Relaxed structures: I41/amd BaCu2O2(001) on P-3m1 CaCd2Sb2(0001)

3 cells of BaCu2O2(001) on 5 of CaCd2Sb2(0001), with [110] along [1-100]; the film is strained by +0.4% and −3.4% in the plane and +1.5% along its normal. The learned potential PET-MAD placed the film on the substrate, for up to three pairs of terminations. DFT then relaxed up to 6 Å on each side of the interface, with the rest of the substrate held and the rest of the film rigid, and the same atoms of each slab alone.

The interface (24 Ba, 15 Ca, 30 Cd, 48 Cu, 48 O and 30 Sb atoms), relaxed in r2SCAN+rVV10:
195
Lattice="0 8.0813 0 -11.6644 -4.0407 0 0 0 53.76" pbc="T T F"
Cd -9.334 -2.693 6.521
Cd -7.001 1.348 6.521
Cd -2.335 1.348 6.521
Cd -4.668 5.389 6.521
Cd -0.002 5.389 6.521
Sb -7.001 -1.343 7.064
Sb -9.334 2.697 7.064
Sb -4.668 2.697 7.064
Sb -0.002 2.697 7.064
Sb -2.335 6.738 7.064
Ca -9.331 0 9.028
Ca -4.665 0 9.028
Ca 0.001 0 9.028
Ca -6.998 4.041 9.028
Ca -2.332 4.041 9.028
Sb -9.331 -2.694 10.799
Sb -6.999 1.347 10.799
Sb -2.333 1.347 10.799
Sb -4.666 5.388 10.799
Sb 0 5.388 10.799
Cd -6.999 -1.347 11.813
Cd -9.331 2.694 11.813
Cd -4.666 2.694 11.813
Cd 0 2.694 11.813
Cd -2.333 6.734 11.813
Cd -9.331 -2.694 13.777
Cd -6.999 1.347 13.777
Cd -2.333 1.347 13.777
Cd -4.666 5.388 13.777
Cd 0 5.388 13.777
Sb -6.999 -1.347 14.791
Sb -9.331 2.694 14.791
Sb -4.666 2.694 14.791
Sb 0 2.694 14.791
Sb -2.333 6.734 14.791
Ca -9.331 0 16.585
Ca -4.666 0 16.585
Ca 0 0 16.585
Ca -6.999 4.041 16.585
Ca -2.333 4.041 16.585
Sb -9.331 -2.694 18.378
Sb -6.999 1.347 18.378
Sb -2.333 1.347 18.378
Sb -4.666 5.388 18.378
Sb 0 5.388 18.378
Cd -6.999 -1.347 19.392
Cd -9.331 2.694 19.392
Cd -4.666 2.694 19.392
Cd 0 2.694 19.392
Cd -2.333 6.734 19.392
Cd -9.331 -2.694 21.356
Cd -6.999 1.347 21.356
Cd -2.333 1.347 21.356
Cd -4.666 5.388 21.356
Cd 0 5.388 21.356
Sb -4.649 2.687 22.348
Sb -2.329 6.724 22.35
Sb -6.999 -1.352 22.373
Sb -9.348 2.702 22.37
Sb -0.018 2.691 22.359
Ca -9.407 -0.016 24.133
Ca -4.597 -0.008 24.136
Ca -6.951 3.994 24.101
Ca -0.106 0.032 24.157
Ca -2.335 4.064 24.174
Sb -7.014 1.283 25.773
Sb -9.468 -2.825 25.994
Sb -11.623 1.436 25.991
Sb -4.511 5.429 26.037
Sb -2.399 1.436 26.083
Cd -6.99 -1.498 26.352
Cd -4.979 2.791 26.915
Cd -9.156 2.526 27.029
Cd -0.223 2.901 27.094
Cd -2.248 6.973 27.168
Cu -9.287 -1.308 27.917
Cu -3.363 1.293 28.479
Cu -0.019 5.245 28.543
O -4.768 2.435 29.144
O -1.35 6.531 29.18
Ba -11.108 -3.744 29.27
Ba -6.739 0.573 29.294
O -9.001 2.634 29.271
O -1.019 2.559 29.325
Ba -3.248 4.61 29.318
O -8.982 -0.558 29.498
O -5.004 -1.457 29.673
Cu -9.899 1.422 30.365
Cu -8.025 3.546 30.509
Cu -0.13 3.612 30.501
Cu -1.999 1.642 30.582
Cu -3.95 -0.399 30.679
Cu -5.989 5.616 30.804
O -10.864 0.564 31.707
O -7.048 4.463 31.736
Ba -8.932 -1.504 31.79
O -2.938 0.644 31.774
Ba -5.034 2.55 31.807
Ba -1.124 6.522 31.826
O -10.886 -3.531 31.887
O -6.956 0.556 31.932
O -3.097 4.552 31.928
Cu -5.996 -0.482 33.082
Cu -7.942 1.539 33.101
Cu -0.18 1.535 33.068
Cu -9.902 3.557 33.081
Cu -2.122 3.551 33.097
Cu -4.073 5.579 33.08
O -5.03 -1.491 34.258
O -8.918 2.549 34.258
O -1.142 2.549 34.258
O -8.918 -1.493 34.446
Ba -10.863 0.527 34.352
Ba -3.087 0.527 34.352
O -5.03 2.548 34.446
Ba -6.975 4.568 34.352
O -1.142 6.588 34.446
Cu -9.889 -2.503 35.625
Cu -7.945 -0.483 35.623
Cu -6 1.537 35.625
Cu -4.057 3.558 35.623
Cu -2.112 5.578 35.625
Cu -0.169 7.599 35.623
O -10.862 -3.514 36.802
O -6.973 0.526 36.802
O -3.085 4.567 36.802
Ba -5.032 -1.494 36.896
Ba -8.92 2.546 36.896
Ba -1.144 2.546 36.896
O -10.866 0.525 36.989
O -3.09 0.525 36.989
O -6.978 4.566 36.989
Cu -7.948 -2.502 38.167
Cu -9.892 -0.483 38.167
Cu -2.116 -0.483 38.167
Cu -4.06 1.538 38.167
Cu -6.004 3.557 38.167
Cu -0.172 5.579 38.167
O -8.918 -1.491 39.346
O -5.03 2.549 39.346
O -1.142 6.59 39.346
Ba -10.863 -3.514 39.44
Ba -6.975 0.527 39.44
Ba -3.087 4.568 39.44
O -5.03 -1.493 39.534
O -8.918 2.548 39.534
O -1.142 2.548 39.534
Cu -4.057 -0.483 40.711
Cu -9.889 1.537 40.713
Cu -2.112 1.537 40.713
Cu -7.945 3.558 40.711
Cu -0.169 3.558 40.711
Cu -6 5.578 40.713
O -10.862 0.526 41.89
O -3.085 0.527 41.89
O -6.973 4.567 41.89
Ba -8.92 -1.494 41.984
Ba -5.032 2.546 41.984
Ba -1.144 6.587 41.984
O -10.866 -3.516 42.077
O -6.978 0.525 42.077
O -3.09 4.566 42.077
Cu -6.023 -0.468 43.315
Cu -7.937 1.519 43.304
Cu -0.161 1.519 43.304
Cu -9.912 3.572 43.315
Cu -2.135 3.572 43.315
Cu -4.049 5.56 43.304
O -8.854 -1.552 44.492
O -5.03 -1.498 44.487
O -8.919 2.543 44.487
O -4.966 2.489 44.492
O -1.142 2.543 44.487
O -1.078 6.529 44.492
Ba -10.864 0.515 44.562
Ba -3.088 0.515 44.562
Ba -6.976 4.556 44.562
Cu -9.91 -2.556 45.6
Cu -7.849 -0.45 45.556
Cu -6.022 1.485 45.6
Cu -3.961 3.591 45.556
Cu -2.134 5.525 45.6
Cu -0.073 7.631 45.556
O -10.846 -3.526 46.806
O -6.958 0.514 46.806
O -3.07 4.555 46.806
Cu -9.579 -0.759 47.165
O -10.856 0.521 47.189
O -3.079 0.521 47.189
Cu -5.691 3.282 47.165
O -6.968 4.562 47.189
Cu -1.803 7.322 47.165
Ba -5.102 -1.436 47.255
Ba -8.99 2.605 47.255
Ba -1.214 2.605 47.255

The strained slab of I41/amd BaCu2O2(001) alone (24 Ba, 48 Cu and 48 O atoms), relaxed in r2SCAN+rVV10:
120
Lattice="0 8.0813 0 -11.6644 -4.0407 0 0 0 33.6" pbc="T T F"
Ba -3.468 5.936 7.259
O -3.905 3.713 8.011
O -1.164 6.722 8.093
O -8.937 -1.546 8.212
Cu -10.392 -0.488 8.215
Cu -2.268 3.08 8.2
Ba -10.698 4.292 8.186
Cu -0.54 5.038 8.25
Ba -7.316 0.384 8.252
O -5.335 -1.189 8.608
O -0.821 2.061 8.681
O -8.959 2.4 8.727
Cu -10.059 1.406 9.769
Cu -6.075 5.699 9.766
Cu -4.337 -0.389 9.893
Cu -1.977 1.34 9.917
Cu -0.314 3.335 9.932
Cu -8.029 3.37 9.957
Ba -4.813 2.837 10.459
Ba -8.927 -1.611 10.945
O -7.052 0.49 10.938
O -6.942 4.523 10.854
Ba -1.323 6.532 10.885
O -10.917 -3.576 10.969
O -11.067 0.484 10.968
O -3.213 0.539 10.951
O -3.078 4.597 11.103
Cu -6.021 -0.478 12.138
Cu -0.219 1.518 12.146
Cu -7.962 1.551 12.132
Cu -9.926 3.506 12.15
Cu -2.134 3.558 12.235
Cu -4.063 5.557 12.273
O -5.047 -1.493 13.365
O -8.935 2.548 13.365
O -1.159 2.548 13.365
Ba -10.879 0.525 13.458
Ba -3.103 0.525 13.458
Ba -6.991 4.566 13.458
O -8.934 -1.495 13.553
O -5.046 2.546 13.553
O -1.158 6.586 13.553
Cu -9.905 -2.505 14.732
Cu -7.961 -0.485 14.73
Cu -6.017 1.536 14.732
Cu -4.073 3.556 14.73
Cu -2.129 5.576 14.732
Cu -0.185 7.597 14.73
O -10.878 -3.516 15.909
O -6.99 0.525 15.909
O -3.102 4.565 15.909
Ba -5.049 -1.496 16.003
Ba -8.937 2.545 16.003
Ba -1.161 2.545 16.003
O -10.883 0.523 16.096
O -3.107 0.523 16.096
O -6.995 4.564 16.096
Cu -7.964 -2.504 17.274
Cu -9.908 -0.485 17.273
Cu -2.132 -0.485 17.273
Cu -4.076 1.537 17.274
Cu -6.02 3.555 17.273
Cu -0.188 5.577 17.274
Ba -10.879 -3.516 18.546
O -8.935 -1.493 18.453
Ba -6.991 0.525 18.546
O -5.047 2.548 18.453
Ba -3.103 4.566 18.546
O -1.159 6.588 18.453
O -5.046 -1.495 18.641
O -8.934 2.546 18.641
O -1.158 2.546 18.641
Cu -4.073 -0.484 19.818
Cu -9.905 1.536 19.82
Cu -2.129 1.536 19.82
Cu -7.961 3.556 19.818
Cu -0.185 3.556 19.818
Cu -6.017 5.576 19.82
O -10.878 0.525 20.997
O -3.102 0.525 20.997
O -6.99 4.565 20.997
Ba -8.937 -1.496 21.091
Ba -5.049 2.545 21.091
Ba -1.161 6.585 21.091
O -10.883 -3.517 21.183
O -6.995 0.523 21.183
O -3.107 4.564 21.183
Cu -6.04 -0.47 22.422
Cu -7.954 1.518 22.411
Cu -0.178 1.518 22.411
Cu -9.928 3.571 22.422
Cu -2.152 3.571 22.422
Cu -4.066 5.558 22.411
O -8.87 -1.554 23.598
O -5.047 -1.5 23.594
O -8.935 2.541 23.594
O -4.982 2.487 23.598
O -1.159 2.541 23.594
O -1.094 6.528 23.598
Ba -10.881 0.513 23.669
Ba -3.104 0.513 23.669
Ba -6.992 4.554 23.669
Cu -9.927 -2.558 24.707
Cu -7.866 -0.452 24.662
Cu -6.038 1.483 24.707
Cu -3.978 3.589 24.662
Cu -2.15 5.523 24.707
Cu -0.09 7.629 24.662
O -10.862 -3.528 25.913
O -6.974 0.512 25.913
O -3.086 4.553 25.913
Cu -9.596 -0.761 26.272
O -10.872 0.519 26.296
O -3.096 0.519 26.296
Cu -5.708 3.28 26.272
O -6.984 4.56 26.296
Cu -1.82 7.321 26.272
Ba -5.118 -1.438 26.362
Ba -9.006 2.603 26.362
Ba -1.23 2.603 26.362
